Relaxed structures: Fd-3m Si(111) on R-3m GeSb2Te4(0001)

4 cells of Si(111) on 3 of GeSb2Te4(0001), with [1-10] along [10-10]; the film is strained by −3.9% and −3.9% in the plane and +2.2% along its normal. The learned potential PET-MAD placed the film on the substrate, for up to three pairs of terminations. DFT then relaxed up to 6 Å on each side of the interface, with the rest of the substrate held and the rest of the film rigid, and the same atoms of each slab alone.

The strained slab of Fd-3m Si(111) alone (H4Si64), relaxed in r2SCAN+rVV10:
68
Lattice="0 7.3783 0 -6.3898 -3.6891 0 0 0 38.4" pbc="T T F"
Si -3.272 1.721 6.634
Si -0.056 7.292 6.617
Si -3.182 -1.83 7.692
Si 0 3.712 7.688
Si -5.447 -2.046 7.812
Si -2.045 0.13 7.847
Si -5.264 1.988 7.847
Si -2.26 3.471 7.771
Si -5.34 -1.844 10.216
Si -2.138 0.013 10.204
Si -5.329 1.854 10.204
Si -2.138 3.706 10.187
Si -4.271 0.003 11.064
Si -1.086 1.852 11.086
Si -4.267 3.687 11.086
Si -1.072 5.545 11.067
Si -4.282 -0.015 13.421
Si -1.087 1.83 13.421
Si -4.282 3.674 13.421
Si -1.087 5.519 13.421
Si -3.216 1.83 14.277
Si -0.021 3.674 14.277
Si -3.216 5.519 14.277
Si -0.021 7.363 14.277
Si -3.217 1.83 16.625
Si -0.022 3.674 16.625
Si -3.217 5.519 16.625
Si -0.022 7.364 16.625
Si -5.346 -1.86 17.481
Si -2.151 -0.015 17.481
Si -5.346 1.83 17.481
Si -2.151 3.674 17.481
Si -5.347 -1.859 19.828
Si -2.152 -0.015 19.828
Si -5.347 1.83 19.828
Si -2.152 3.674 19.828
Si -4.281 -0.015 20.685
Si -1.087 1.83 20.685
Si -4.281 3.674 20.685
Si -1.087 5.519 20.685
Si -4.282 -0.015 23.033
Si -1.087 1.83 23.033
Si -4.282 3.674 23.033
Si -1.087 5.519 23.033
Si -3.216 1.83 23.889
Si -0.021 3.674 23.889
Si -3.216 5.519 23.889
Si -0.021 7.363 23.889
Si -3.216 1.828 26.23
Si -0.021 3.672 26.23
Si -3.216 5.517 26.23
Si -0.021 7.361 26.23
Si -5.346 -1.861 27.083
Si -2.151 -0.016 27.083
Si -5.346 1.828 27.083
Si -2.151 3.673 27.083
Si -5.352 -1.861 29.422
Si -2.157 -0.016 29.422
Si -5.352 1.828 29.422
Si -2.157 3.673 29.422
Si -4.286 -0.016 30.253
Si -1.092 1.829 30.253
Si -4.286 3.673 30.253
Si -1.092 5.518 30.253
H -4.285 -0.013 31.746
H -1.09 1.831 31.746
H -4.285 3.676 31.746
H -1.09 5.52 31.746
